Relaxed structures from a DFT study of a regular In-O bond near the interface of amorphous SiO2 on amorphous InGaZnO4 (model 2)

They can include metastable forms and reference structures, such as a clean host or a free molecule. Learned potentials proposed many of the starting structures, and made any amorphous part.

A reaction's end (Ga20H2In20O151Si35Zn20), relaxed in r2SCAN:
248
Lattice="11 0 0 0 11 0 0 0 26.7144" pbc="T T T"
O 1.304 6.999 0.046
In 8.327 5.718 0.099
In 10.995 9.041 0.087
O 6.958 1.38 0.179
O 3.492 9.076 0.172
Zn 8.954 1.083 0.264
Zn 10.627 3.405 0.612
O 7.2 3.905 0.576
O 6.704 6.903 0.753
O 6.84 9.472 0.974
O 9.746 10.51 1.022
Zn 5.916 0.146 1.148
Ga 2.517 10.532 1.142
Zn 2.727 7.613 1.32
O 9.8 7.749 1.27
Zn 2.265 2.602 1.719
O 3.992 6.26 1.743
O 9.458 2.345 1.791
Zn 10.982 6.274 1.763
O 1.431 9.163 1.839
O 4.197 0.026 1.853
O 0.894 4.142 1.96
O 1.578 0.874 2.143
O 9.105 5.314 2.076
In 8.573 9.167 2.3
Zn 10.519 0.733 2.49
In 5.768 6.676 2.63
In 7.9 3.456 2.651
O 3.422 3.34 2.996
O 1.431 6.778 2.965
In 2.889 5.304 3.284
O 6.565 2.008 3.359
O 7.505 7.663 3.463
Ga 4.512 10.233 3.529
O 8.916 10.807 3.559
O 6.809 5.101 3.664
Ga 1.524 8.527 3.672
O 3.461 8.738 3.731
In 0.123 3.652 3.844
Ga 8.628 6.046 3.804
O 6.323 10.204 3.774
Zn 4.767 2.405 3.998
Zn 1.888 0.813 4.257
O 0.16 1.666 4.261
Ga 7.322 0.678 4.447
O 9.204 4.115 4.419
O 3.818 0.638 4.506
O 4.473 6.296 4.453
O 9.983 6.893 4.649
O 0.87 10.009 4.622
O 1.573 4.663 5.109
Zn 6.893 8.694 5.13
Zn 10.053 0.103 5.175
Ga 5.772 5.16 5.336
Ga 3.694 7.752 5.482
O 8.608 1.381 5.637
O 4.571 3.675 5.563
O 1.765 7.786 5.57
O 5.014 9.049 5.96
O 8.286 9.614 6.135
O 6.156 0.988 6.244
Ga 2.789 3.631 6.159
In 0.212 6.361 6.197
O 6.64 6.758 6.16
O 2.387 1.814 6.327
In 9.044 3.268 6.429
O 7.051 4.238 6.424
In 4.27 0.121 6.535
Ga 1.069 9.494 6.477
O 10.977 10.997 6.937
O 3.947 6.721 7.056
O 9.538 5.293 7.22
Zn 7.846 0.405 7.299
Zn 6.161 2.704 7.287
Ga 7.73 5.816 7.348
O 2.673 9.9 7.274
Ga 0.894 1.498 7.434
O 10.904 3.039 7.42
Zn 5.554 7.777 7.498
O 10.861 8.35 7.491
Ga 9.037 8.858 7.599
O 2.831 4.137 7.913
O 8.048 2.28 8.143
O 1.057 6.104 8.22
Ga 2.961 5.974 8.384
O 8.196 7.423 8.385
O 4.408 0.635 8.608
Zn 10.977 4.511 8.704
O 8.36 10.145 8.809
Zn 3.332 2.518 8.884
O 5.403 3.075 9.018
O 1.659 1.445 9.112
O 7.173 5.263 9.089
O 5.406 8.757 9.067
In 3.527 9.728 9.186
Ga 0.648 7.834 9.261
O 2.56 7.767 9.573
Ga 8.587 2.707 9.831
O 4.152 5.769 9.832
Ga 8.703 6.181 9.837
Ga 5.638 4.658 9.936
Zn 9.819 10.587 10.044
O 0.484 9.587 10.068
O 9.951 1.52 10.189
O 9.473 4.389 10.187
O 10.321 7.07 10.266
In 7.03 8.958 10.307
In 5.266 1.352 10.444
Ga 0.682 2.006 10.539
O 3.684 2.659 10.861
O 1.032 3.826 10.853
O 7.341 2.161 11.117
Ga 3.687 7.098 11.148
O 3.483 10.607 11.075
O 7.873 7.135 11.2
O 6.087 10.632 11.326
O 8.722 9.748 11.546
Ga 2.732 3.93 11.676
O 5.896 4.752 11.769
In 1.562 10.13 11.762
Zn 10.569 4.689 11.936
O 5.295 7.875 11.88
O 0.902 1.116 12.12
O 2.971 5.702 12.254
In 9.654 7.957 12.268
O 2.701 8.282 12.301
In 7.627 0.407 12.456
Zn 6.917 3.401 12.685
In 6.682 6.426 12.788
In 4.396 9.657 12.766
O 10.772 6.312 12.882
Zn 1.457 7.064 13.194
O 0.301 9.074 13.326
O 2.597 3.431 13.448
O 6.185 1.844 13.499
O 10.335 3.475 13.628
O 8.072 4.746 13.552
O 2.44 10.51 13.817
O 8.981 0.724 13.873
In 0.95 2.117 13.907
O 8.163 7.589 13.854
O 5.6 10.483 14.206
In 3.465 5.1 14.274
O 5.283 6.233 14.431
Si 1.139 9.87 14.506
Si 9.167 4.105 14.595
Si 5.611 0.999 14.768
O 0.17 0.085 15.022
O 2.171 6.521 15.102
O 4.157 1.556 15.239
Si 9.528 10.988 15.168
O 8.292 3.032 15.447
Si 8.171 8.113 15.384
O 8.985 9.494 15.368
O 4.032 8.253 15.627
Si 5.304 7.252 15.727
O 1.637 2.491 15.752
O 9.844 5.016 15.778
O 6.604 8.166 15.825
O 1.442 8.935 15.781
O 6.594 1.151 16.064
Si 3.167 2.438 16.141
Si 2.529 7.785 16.073
O 3.878 4.01 16.166
O 9.187 0.793 16.519
Si 7.98 1.861 16.508
O 8.855 7.233 16.536
O 5.098 6.239 16.978
Si 9.39 5.832 17.109
Si 4.649 4.762 17.445
O 3.182 1.983 17.679
O 2.574 7.533 17.653
O 5.911 3.896 17.872
O 8.232 5.065 17.943
O 7.965 2.42 18.021
O 10.553 6.16 18.185
O 0.767 0.796 18.416
Si 7.389 3.827 18.538
O 3.637 4.844 18.675
Si 2.036 1.791 18.792
Si 2.584 7.922 19.225
O 1.399 3.191 19.286
O 9.906 9.779 19.274
O 2.991 9.463 19.49
Si 10.869 0.076 19.574
Si 10.861 6.547 19.738
O 1.132 7.529 19.776
O 2.927 1.099 19.96
O 3.658 7.048 20.039
O 7.342 3.834 20.148
Si 3.796 5.455 20.178
O 9.91 1.151 20.344
O 0.123 5.147 20.535
O 9.695 7.431 20.458
Si 2.576 10.635 20.534
Si 9.314 8.997 20.616
Si 1.258 3.995 20.686
O 0.977 10.577 20.663
O 5.25 5.221 20.77
O 7.716 9.053 20.965
O 2.653 4.739 21.057
Si 6.48 4.41 21.396
Si 9.371 0.61 21.784
O 0.985 2.869 21.819
O 9.823 10.005 21.845
O 7.749 0.542 21.886
O 3.211 10.545 21.992
Si 7.243 10.009 22.219
O 5.858 3.209 22.284
O 7.358 5.42 22.267
O 5.653 9.839 22.319
O 10.001 1.541 22.939
H 1.649 9.415 22.91
O 1.364 8.504 23.022
Si 4.418 10.573 23.046
Si 0.437 2.256 23.199
O 9.637 5.002 23.446
O 8.77 7.398 23.371
O 4.928 1.043 23.467
Si 8.254 5.86 23.533
H 0.556 8.603 23.548
Si 5.32 2.59 23.657
O 7.849 9.746 23.713
O 1.332 1.169 24.033
O 3.944 3.296 24.217
O 0.454 3.449 24.276
O 0.956 5.966 24.399
Si 8.837 8.652 24.394
O 3.848 9.831 24.351
Si 10.776 4.872 24.557
O 6.464 2.811 24.796
O 10.305 9.112 24.836
O 7.529 5.62 24.926
O 3.268 7.249 24.991
Si 3.992 8.637 25.421
Si 2.081 6.286 25.516
O 5.587 8.381 25.509
Si 1.156 1.211 25.663
Si 3.452 3.427 25.75
O 8.151 8.196 25.808
O 2.757 4.857 26
O 10.2 4.877 26.099
O 10.727 1.76 26.191
O 2.34 2.288 26.264
O 1.491 10.753 26.274
Si 6.35 2.843 26.419
Si 6.747 8.272 26.595
O 4.736 3.064 26.709

A reaction's end (Ga20H2In20O151Si35Zn20), relaxed in r2SCAN:
248
Lattice="11 0 0 0 11 0 0 0 26.7144" pbc="T T T"
In 8.415 5.79 0.101
O 3.515 9.042 0.131
In 10.965 9.069 0.06
Zn 9.025 1.181 0.247
O 6.817 1.526 0.334
Zn 10.742 3.528 0.634
O 7.27 3.989 0.554
O 6.705 6.893 0.751
O 6.793 9.476 0.876
Zn 5.847 0.132 1.035
O 9.768 10.547 1.045
Ga 2.527 10.507 1.124
Zn 2.625 7.556 1.215
O 9.696 7.801 1.25
Zn 2.365 2.544 1.734
O 3.929 6.252 1.688
O 4.187 0.002 1.841
O 9.516 2.406 1.779
O 1.424 9.163 1.813
O 1.03 4.073 2.037
O 9.09 5.33 2.111
O 1.623 0.849 2.171
In 8.475 9.239 2.268
Zn 10.672 6.586 2.363
Zn 10.566 0.742 2.455
In 7.878 3.426 2.59
In 5.701 6.65 2.591
O 1.46 6.832 2.933
O 3.53 3.325 2.986
In 2.817 5.242 3.186
O 6.597 2.027 3.435
O 7.453 7.643 3.45
Ga 4.539 10.243 3.51
O 6.74 5.069 3.646
Ga 1.608 8.583 3.645
O 8.911 10.817 3.561
O 3.508 8.737 3.726
In 0.05 3.62 3.808
Ga 8.476 5.981 3.843
O 6.347 10.191 3.754
Zn 4.803 2.394 4.049
Zn 1.905 0.836 4.274
O 0.146 1.644 4.251
O 9.134 4.072 4.414
O 4.42 6.247 4.418
O 10.042 6.755 4.437
O 3.844 0.624 4.518
Ga 7.348 0.664 4.455
O 0.903 10.014 4.621
O 1.526 4.65 5.089
Zn 6.874 8.677 5.111
Zn 10.075 0.097 5.153
Ga 5.717 5.139 5.334
Ga 3.698 7.707 5.458
O 1.769 7.774 5.549
O 4.553 3.645 5.624
O 8.626 1.34 5.674
O 5.014 9.011 5.958
Ga 2.747 3.624 6.144
In 0.225 6.339 6.127
O 6.634 6.731 6.128
O 8.284 9.566 6.109
O 6.166 0.956 6.252
O 2.34 1.808 6.289
In 9.019 3.247 6.42
O 7.03 4.226 6.413
In 4.291 0.071 6.529
Ga 1.074 9.48 6.467
O 10.972 10.97 6.936
O 3.961 6.676 7.036
O 9.538 5.312 7.131
Zn 7.85 0.39 7.305
Zn 6.133 2.69 7.266
Ga 7.719 5.795 7.328
O 2.676 9.878 7.268
Ga 0.872 1.485 7.421
O 10.869 3.02 7.43
O 10.852 8.321 7.448
Zn 5.555 7.753 7.487
Ga 9.032 8.837 7.581
O 2.781 4.116 7.908
O 8.026 2.276 8.142
O 1.052 6.102 8.188
Ga 2.955 5.954 8.368
O 8.186 7.402 8.365
O 4.401 0.621 8.595
Zn 10.989 4.509 8.672
O 8.362 10.125 8.793
Zn 3.322 2.503 8.868
O 5.386 3.067 9.003
O 1.649 1.431 9.095
O 7.179 5.242 9.075
O 5.405 8.742 9.052
Ga 0.647 7.816 9.228
In 3.524 9.712 9.178
O 2.56 7.747 9.555
Ga 8.591 2.705 9.815
O 4.151 5.753 9.816
Ga 8.701 6.174 9.82
Ga 5.638 4.646 9.921
O 0.49 9.574 10.038
Zn 9.825 10.576 10.019
O 9.946 1.509 10.185
O 9.484 4.387 10.157
O 10.317 7.068 10.243
In 7.025 8.95 10.295
In 5.268 1.345 10.424
Ga 0.68 1.997 10.526
O 1.036 3.814 10.844
O 3.676 2.635 10.85
O 7.342 2.161 11.103
Ga 3.687 7.087 11.13
O 3.484 10.594 11.063
O 7.873 7.127 11.184
O 6.091 10.628 11.31
O 8.726 9.741 11.526
Ga 2.736 3.917 11.661
In 1.56 10.119 11.741
O 5.894 4.745 11.756
Zn 10.576 4.682 11.913
O 5.294 7.868 11.863
O 0.906 1.105 12.106
O 2.974 5.69 12.24
In 9.656 7.951 12.247
O 2.701 8.271 12.284
In 7.638 0.406 12.431
Zn 6.918 3.395 12.671
In 6.683 6.42 12.771
In 4.397 9.65 12.754
O 10.773 6.305 12.86
Zn 1.461 7.049 13.172
O 0.299 9.071 13.303
O 2.607 3.42 13.436
O 6.196 1.834 13.486
O 8.078 4.738 13.534
O 10.342 3.464 13.608
O 8.165 7.584 13.837
O 2.443 10.498 13.801
O 8.981 0.724 13.86
In 0.961 2.109 13.894
O 5.609 10.471 14.192
In 3.473 5.09 14.259
O 5.283 6.235 14.413
Si 1.139 9.862 14.484
Si 9.176 4.1 14.574
Si 5.624 0.988 14.754
O 0.173 0.079 15.004
O 2.175 6.509 15.086
O 4.167 1.538 15.222
Si 9.531 10.987 15.152
O 8.304 3.035 15.441
Si 8.173 8.111 15.365
O 8.985 9.494 15.352
O 4.03 8.249 15.621
O 1.654 2.482 15.74
O 9.861 5.02 15.746
Si 5.305 7.252 15.71
O 6.607 8.164 15.808
O 1.436 8.922 15.758
O 6.604 1.15 16.052
Si 3.185 2.423 16.128
O 3.905 3.994 16.146
Si 2.524 7.776 16.055
O 9.196 0.792 16.505
Si 7.989 1.862 16.499
O 8.863 7.231 16.515
O 5.105 6.236 16.959
Si 9.415 5.833 17.078
Si 4.67 4.755 17.422
O 2.551 7.527 17.638
O 3.206 1.965 17.666
O 5.939 3.909 17.866
O 8.272 5.062 17.927
O 7.976 2.42 18.014
O 10.593 6.167 18.14
O 0.78 0.786 18.366
Si 7.417 3.836 18.531
O 3.646 4.837 18.643
Si 2.045 1.777 18.767
O 1.414 3.186 19.246
Si 2.587 7.918 19.207
O 9.902 9.755 19.194
Si 10.868 0.051 19.5
O 2.994 9.454 19.482
Si 10.869 6.533 19.703
O 1.147 7.513 19.798
O 2.907 1.083 19.955
O 3.68 7.049 20.003
O 7.381 3.866 20.142
Si 3.813 5.456 20.14
O 9.903 1.114 20.276
O 9.683 7.413 20.396
O 0.125 5.131 20.497
Si 9.296 8.981 20.533
Si 2.551 10.619 20.529
Si 1.279 3.991 20.647
O 0.952 10.532 20.602
O 5.263 5.219 20.733
O 7.692 9.071 20.855
O 2.659 4.761 21.018
Si 6.511 4.454 21.383
Si 9.428 0.573 21.737
O 1.053 2.862 21.78
O 9.815 9.95 21.784
O 7.807 0.533 21.902
O 3.144 10.521 22.002
Si 7.214 10.009 22.117
O 7.349 5.512 22.24
O 5.617 9.96 22.183
O 5.922 3.264 22.301
O 10.138 1.475 22.858
Si 4.397 10.646 22.992
Si 0.525 2.255 23.173
O 4.872 1.135 23.387
O 9.592 4.904 23.398
O 8.912 7.35 23.387
Si 8.271 5.847 23.523
O 7.733 9.611 23.613
Si 5.314 2.659 23.653
O 1.44 1.23 24.05
O 3.969 3.427 24.192
O 0.495 3.476 24.217
O 0.875 6.033 24.245
Si 8.814 8.636 24.352
O 3.958 9.919 24.354
Si 10.762 4.87 24.491
H 7.836 0.488 24.747
O 3.161 7.392 24.749
H 9.325 0.025 24.835
O 6.435 2.783 24.826
O 10.163 9.36 24.833
O 7.557 5.631 24.923
O 8.703 0.748 25.077
Si 1.996 6.427 25.346
Si 3.989 8.66 25.357
O 5.556 8.261 25.451
Si 1.296 1.301 25.685
Si 3.47 3.616 25.721
O 8.124 8.162 25.759
O 2.682 5.015 25.884
O 10.236 4.907 26.044
O 10.932 1.877 26.292
O 2.488 2.376 26.262
O 1.58 10.811 26.252
Si 6.324 2.963 26.45
O 1.253 7.221 26.544
Si 6.714 8.226 26.547
O 4.757 3.402 26.702

A reaction's end (Ga20H2In20O151Si35Zn20), relaxed in r2SCAN:
248
Lattice="11 0 0 0 11 0 0 0 26.7144" pbc="T T T"
O 4.928 3.172 0.038
O 3.363 9.105 0.004
O 7.065 1.366 0.172
In 8.419 5.784 0.162
Zn 9.128 1.157 0.264
O 7.414 3.862 0.536
Zn 10.689 3.602 0.777
O 6.725 6.827 0.811
Zn 5.875 0.153 0.944
O 9.773 10.446 0.863
O 6.574 9.36 1.037
Ga 2.536 10.598 1.06
Zn 2.602 7.63 1.169
O 9.63 7.683 1.155
O 1.404 9.243 1.723
O 4.227 0.026 1.795
O 9.552 2.358 1.848
Zn 2.321 2.645 1.812
O 3.929 6.409 1.789
O 1.613 0.907 2.163
O 0.987 4.171 2.16
O 9.087 5.294 2.171
In 8.461 9.213 2.183
Zn 10.679 6.544 2.357
Zn 10.594 0.696 2.461
In 7.918 3.426 2.636
In 5.716 6.714 2.669
O 1.439 6.922 2.923
O 3.547 3.431 2.993
In 2.809 5.345 3.232
O 6.591 2.02 3.382
O 7.502 7.665 3.474
Ga 4.567 10.295 3.47
O 8.961 10.802 3.464
Ga 1.622 8.669 3.575
O 6.745 5.089 3.685
O 3.509 8.816 3.753
O 6.365 10.207 3.798
In 0.073 3.631 3.936
Ga 8.484 5.982 3.891
Zn 4.808 2.447 4.031
Zn 1.923 0.856 4.287
O 0.17 1.647 4.304
Ga 7.364 0.677 4.417
O 10.068 6.731 4.447
O 3.863 0.672 4.492
O 9.128 4.061 4.463
O 4.432 6.296 4.475
O 0.9 10.042 4.603
Zn 10.072 0.077 5.148
O 1.56 4.696 5.139
Zn 6.897 8.705 5.133
Ga 5.726 5.169 5.369
Ga 3.696 7.768 5.49
O 8.625 1.333 5.636
O 4.576 3.664 5.638
O 1.776 7.812 5.559
O 5.038 9.041 5.99
O 6.661 6.757 6.148
O 8.342 9.586 6.099
Ga 2.779 3.65 6.177
In 0.246 6.378 6.155
O 6.169 0.992 6.262
O 2.376 1.829 6.313
In 9.01 3.24 6.45
O 7.036 4.247 6.448
In 4.296 0.11 6.521
Ga 1.092 9.491 6.458
O 10.991 10.979 6.932
O 3.965 6.714 7.065
O 9.554 5.323 7.151
Zn 7.838 0.394 7.293
Zn 6.127 2.709 7.286
O 2.692 9.905 7.264
Ga 0.89 1.492 7.425
O 10.885 3.029 7.413
Ga 7.74 5.814 7.353
Zn 5.57 7.772 7.506
O 10.868 8.336 7.461
Ga 9.052 8.857 7.596
O 2.81 4.139 7.937
O 8.04 2.273 8.15
O 1.064 6.115 8.212
Ga 2.969 5.98 8.396
O 8.205 7.424 8.384
O 4.413 0.64 8.604
Zn 10.984 4.523 8.662
O 8.365 10.146 8.793
Zn 3.33 2.518 8.894
O 5.403 3.084 9.03
O 1.655 1.452 9.105
O 7.192 5.263 9.097
O 5.416 8.751 9.077
Ga 0.658 7.832 9.246
In 3.538 9.73 9.18
O 2.571 7.766 9.572
Ga 8.604 2.711 9.828
O 4.164 5.772 9.845
Ga 8.716 6.188 9.843
Ga 5.653 4.666 9.945
O 0.496 9.591 10.045
Zn 9.829 10.591 10.026
O 9.964 1.522 10.194
O 9.501 4.395 10.163
O 10.328 7.085 10.263
In 7.037 8.96 10.313
In 5.278 1.356 10.438
Ga 0.697 2.011 10.547
O 3.687 2.644 10.874
O 1.057 3.824 10.873
O 7.359 2.169 11.116
O 3.489 10.602 11.07
Ga 3.698 7.102 11.157
O 7.88 7.135 11.205
O 6.095 10.639 11.325
O 8.733 9.752 11.531
Ga 2.755 3.93 11.692
O 5.912 4.757 11.778
In 1.566 10.13 11.75
Zn 10.596 4.687 11.932
O 5.302 7.881 11.894
O 0.919 1.116 12.126
O 2.989 5.704 12.271
In 9.663 7.963 12.266
O 2.703 8.284 12.302
In 7.638 0.412 12.448
Zn 6.941 3.406 12.686
In 6.689 6.43 12.798
In 4.397 9.666 12.772
O 10.78 6.314 12.876
Zn 1.467 7.058 13.194
O 0.31 9.083 13.315
O 6.212 1.853 13.503
O 2.63 3.431 13.466
O 10.366 3.451 13.614
O 8.1 4.733 13.564
O 8.165 7.6 13.85
O 2.452 10.515 13.818
O 8.96 0.671 13.901
In 0.997 2.108 13.926
O 5.594 10.502 14.207
In 3.476 5.107 14.299
O 5.295 6.245 14.451
Si 1.148 9.873 14.498
Si 9.21 4.091 14.589
Si 5.636 1.014 14.775
O 0.184 0.091 15.014
O 2.172 6.525 15.114
Si 9.546 10.953 15.185
O 4.201 1.6 15.268
Si 8.165 8.103 15.386
O 9.053 9.441 15.41
O 8.369 3.02 15.476
O 4.019 8.283 15.604
O 9.913 5.026 15.738
Si 5.299 7.295 15.725
O 1.679 2.496 15.778
O 6.593 8.222 15.8
O 1.432 8.937 15.778
O 6.633 1.144 16.059
Si 2.527 7.797 16.075
Si 3.206 2.463 16.183
O 3.883 4.053 16.215
O 9.213 0.756 16.537
Si 8.02 1.839 16.518
O 8.754 7.152 16.533
O 5.068 6.315 16.999
Si 9.476 5.827 17.078
Si 4.75 4.795 17.439
O 6.107 3.995 17.631
O 3.24 2.008 17.722
O 2.589 7.564 17.66
O 7.994 2.376 18.041
O 8.478 4.99 18.038
O 10.687 6.292 18.05
O 0.824 0.828 18.339
Si 7.47 3.822 18.498
Si 2.064 1.817 18.808
O 3.912 4.758 18.795
O 9.855 9.834 19.096
Si 2.635 7.949 19.233
O 1.435 3.224 19.296
Si 10.891 0.066 19.437
O 3.093 9.469 19.537
Si 10.888 6.639 19.631
O 1.165 7.611 19.799
O 2.88 1.102 20.016
O 3.701 7.041 20.015
O 7.221 3.846 20.08
O 10.015 1.162 20.264
Si 3.902 5.47 20.26
O 9.637 7.475 20.268
O 0.136 5.244 20.424
Si 9.22 9.033 20.412
O 0.949 10.45 20.51
Si 2.542 10.617 20.553
Si 1.256 4.091 20.655
O 7.622 9.176 20.737
O 2.669 4.792 21.049
O 5.301 5.345 21.025
Si 6.522 4.372 21.44
Si 9.448 0.548 21.66
O 7.829 0.652 21.666
O 9.773 9.925 21.687
O 0.846 3.083 21.84
O 5.547 10.194 21.936
Si 7.149 10.185 21.963
O 3.029 10.546 22.077
O 5.852 3.153 22.256
O 7.617 5.111 22.336
O 10.204 1.235 22.887
Si 4.381 10.685 22.942
Si 0.254 2.422 23.175
O 7.942 7.539 23.237
O 4.753 1.155 23.48
O 7.603 9.957 23.523
Si 8.177 5.978 23.584
Si 5.329 2.638 23.676
O 9.81 5.926 23.665
O 10.437 3.491 24.034
O 1.444 1.84 24.114
Si 8.4 8.733 24.238
O 4.088 3.507 24.297
H 0.577 9.561 24.287
O 4.167 9.808 24.255
O 1.244 5.394 24.431
Si 10.686 4.973 24.6
O 3.034 7.418 24.584
O 9.937 8.933 24.587
O 6.542 2.742 24.764
O 7.581 5.555 24.996
O 1.252 9.48 24.99
H 1.688 10.346 25.22
Si 3.893 8.61 25.279
Si 2.175 6.309 25.391
O 5.342 7.981 25.607
Si 1.412 1.754 25.735
O 7.849 8.417 25.744
Si 3.71 3.779 25.844
O 3.3 5.309 26.051
O 2.198 0.433 26.156
O 10.256 4.973 26.176
O 10.938 1.96 26.342
Si 6.507 2.845 26.388
O 2.364 2.968 26.386
O 1.274 7.025 26.534
In 10.824 8.82 26.538
Si 6.541 8.165 26.626

A reaction's end (Ga20H2In20O151Si35Zn20), relaxed in r2SCAN:
248
Lattice="11 0 0 0 11 0 0 0 26.7144" pbc="T T T"
O 4.818 3.13 0.017
In 8.409 5.802 0.147
O 3.433 9.069 0.07
O 7.065 1.436 0.177
Zn 9.121 1.16 0.254
O 7.282 3.942 0.55
Zn 10.804 3.54 0.629
O 6.699 6.91 0.761
O 6.745 9.472 1.005
O 9.749 10.481 0.967
Zn 6.01 0.261 1.175
Zn 2.63 7.575 1.216
Ga 2.686 10.561 1.158
O 9.712 7.726 1.254
Zn 2.332 2.67 1.654
O 1.461 9.246 1.74
O 9.578 2.411 1.81
O 3.947 6.314 1.77
O 4.339 10.939 1.914
O 1.669 0.899 2.066
O 0.982 4.214 2.101
O 9.051 5.309 2.147
In 8.512 9.202 2.272
Zn 10.616 0.709 2.41
Zn 10.708 6.477 2.354
In 7.911 3.418 2.591
In 5.731 6.667 2.634
O 1.471 6.9 2.916
O 3.463 3.33 3.018
In 2.815 5.283 3.231
O 6.598 1.952 3.319
O 7.492 7.626 3.482
O 8.979 10.814 3.525
Ga 1.627 8.634 3.6
Ga 4.617 10.206 3.588
O 6.741 5.051 3.672
O 3.522 8.743 3.741
In 0.056 3.615 3.845
O 6.423 10.169 3.825
Ga 8.488 5.959 3.879
Zn 4.812 2.4 3.996
Zn 1.966 0.861 4.225
O 0.21 1.633 4.216
Ga 7.393 0.664 4.44
O 9.129 4.044 4.44
O 10.077 6.701 4.441
O 3.879 0.628 4.518
O 4.432 6.255 4.463
O 0.942 10.04 4.6
Zn 10.122 0.121 5.133
O 1.545 4.663 5.114
Zn 6.916 8.662 5.155
Ga 5.727 5.138 5.354
Ga 3.696 7.724 5.478
O 4.579 3.628 5.604
O 1.772 7.792 5.558
O 8.649 1.348 5.651
O 5.019 9.033 5.959
Ga 2.779 3.625 6.144
In 0.249 6.344 6.147
O 6.651 6.743 6.147
O 8.325 9.575 6.125
O 6.184 0.975 6.259
O 2.377 1.809 6.305
In 9.025 3.251 6.447
O 7.036 4.237 6.443
In 4.293 0.113 6.545
Ga 1.099 9.484 6.456
O 10.997 10.976 6.919
O 3.966 6.701 7.06
O 9.549 5.315 7.152
Zn 7.862 0.384 7.294
Zn 6.146 2.691 7.287
O 2.691 9.896 7.276
Ga 0.898 1.486 7.423
O 10.893 3.022 7.422
Ga 7.732 5.807 7.351
Zn 5.561 7.772 7.495
O 10.877 8.329 7.463
Ga 9.062 8.847 7.604
O 2.822 4.123 7.906
O 8.047 2.269 8.149
O 1.066 6.098 8.207
Ga 2.969 5.957 8.383
O 8.206 7.413 8.382
O 4.413 0.632 8.612
Zn 10.994 4.508 8.679
O 8.376 10.136 8.805
Zn 3.336 2.513 8.881
O 5.408 3.07 9.025
O 1.662 1.44 9.103
O 7.189 5.254 9.094
O 5.419 8.754 9.063
Ga 0.661 7.823 9.241
In 3.535 9.719 9.186
O 2.572 7.754 9.567
Ga 8.601 2.702 9.829
O 4.16 5.755 9.833
Ga 8.716 6.18 9.837
Ga 5.651 4.653 9.938
O 0.501 9.582 10.047
Zn 9.834 10.582 10.039
O 9.961 1.514 10.197
O 9.494 4.387 10.165
O 10.331 7.075 10.257
In 7.04 8.955 10.304
In 5.274 1.348 10.445
Ga 0.696 2 10.538
O 3.683 2.641 10.862
O 1.048 3.818 10.854
O 7.354 2.16 11.118
Ga 3.695 7.09 11.144
O 3.493 10.598 11.073
O 7.881 7.13 11.198
O 6.097 10.628 11.324
O 8.733 9.744 11.538
Ga 2.745 3.921 11.677
O 5.903 4.746 11.772
In 1.569 10.122 11.751
Zn 10.586 4.678 11.927
O 5.3 7.869 11.879
O 0.92 1.109 12.119
O 2.982 5.694 12.254
In 9.662 7.954 12.262
O 2.705 8.274 12.294
In 7.637 0.405 12.448
Zn 6.929 3.396 12.687
In 6.689 6.421 12.785
In 4.399 9.651 12.768
O 10.775 6.303 12.871
Zn 1.465 7.047 13.177
O 0.308 9.072 13.311
O 6.195 1.841 13.499
O 2.618 3.421 13.451
O 10.355 3.455 13.615
O 8.09 4.732 13.551
O 8.165 7.588 13.845
O 2.451 10.501 13.814
O 8.976 0.696 13.882
In 0.98 2.104 13.914
O 5.591 10.486 14.208
In 3.479 5.094 14.276
O 5.293 6.233 14.434
Si 1.147 9.862 14.495
Si 9.192 4.091 14.585
Si 5.623 1 14.773
O 0.182 0.08 15.011
O 2.17 6.51 15.085
Si 9.543 10.965 15.169
O 4.184 1.576 15.268
Si 8.166 8.105 15.376
O 9.022 9.463 15.379
O 8.334 3.02 15.455
O 4.021 8.257 15.606
O 9.88 5.017 15.749
Si 5.303 7.27 15.717
O 1.661 2.484 15.764
O 6.596 8.197 15.798
O 1.434 8.921 15.771
O 6.623 1.136 16.056
Si 2.523 7.773 16.055
Si 3.187 2.45 16.169
O 3.876 4.035 16.186
O 9.21 0.768 16.521
Si 8.008 1.842 16.507
O 8.799 7.189 16.528
O 5.096 6.276 16.982
Si 9.435 5.825 17.084
Si 4.704 4.778 17.435
O 2.571 7.508 17.634
O 3.211 2.014 17.714
O 6.012 3.93 17.733
O 7.99 2.388 18.025
O 8.361 5.021 17.99
O 10.632 6.227 18.098
O 0.805 0.821 18.379
Si 7.432 3.812 18.511
O 3.782 4.808 18.735
Si 2.054 1.813 18.818
Si 2.604 7.939 19.194
O 9.864 9.819 19.169
O 1.425 3.21 19.327
O 3.053 9.472 19.439
Si 10.892 0.061 19.498
Si 10.874 6.609 19.663
O 1.139 7.604 19.771
O 2.906 1.096 20.001
O 3.668 7.065 20.016
O 7.271 3.818 20.107
Si 3.864 5.485 20.214
O 10.005 1.155 20.32
O 9.647 7.454 20.329
O 0.148 5.226 20.472
Si 9.252 9.016 20.495
Si 2.576 10.602 20.511
O 0.98 10.47 20.558
Si 1.271 4.075 20.691
O 5.305 5.341 20.88
O 7.667 9.139 20.883
O 2.683 4.789 21.06
Si 6.501 4.399 21.407
Si 9.462 0.549 21.73
O 9.83 9.931 21.746
O 7.837 0.609 21.785
O 0.909 3.054 21.88
O 3.175 10.462 21.985
Si 7.263 10.111 22.164
O 5.806 3.222 22.258
O 7.527 5.219 22.303
O 5.669 9.982 22.288
O 10.214 1.266 22.94
Si 4.402 10.67 22.993
Si 0.375 2.357 23.223
O 8.168 7.562 23.274
O 4.784 1.166 23.408
O 9.812 5.71 23.539
Si 8.21 5.969 23.558
Si 5.28 2.674 23.666
O 7.879 9.96 23.681
O 1.547 1.639 24.079
O 10.697 3.424 24.19
O 3.991 3.465 24.275
Si 8.675 8.693 24.323
O 1.241 5.572 24.366
O 3.92 9.985 24.384
Si 10.752 4.971 24.589
O 3.161 7.457 24.64
O 10.222 8.838 24.679
H 0.324 10.374 24.738
O 6.477 2.794 24.768
O 7.601 5.576 24.972
Si 3.98 8.668 25.33
Si 2.204 6.366 25.384
H 3.198 0.028 25.548
O 5.537 8.303 25.492
O 0.868 10.614 25.512
Si 1.364 1.307 25.679
Si 3.556 3.693 25.823
O 8.07 8.325 25.803
O 3.216 5.256 26.037
O 2.866 0.637 26.248
O 10.283 5.018 26.159
O 2.198 2.905 26.325
O 10.979 1.81 26.389
Si 6.42 2.884 26.395
O 1.332 7.147 26.505
Si 6.682 8.282 26.609
In 10.925 8.927 26.691
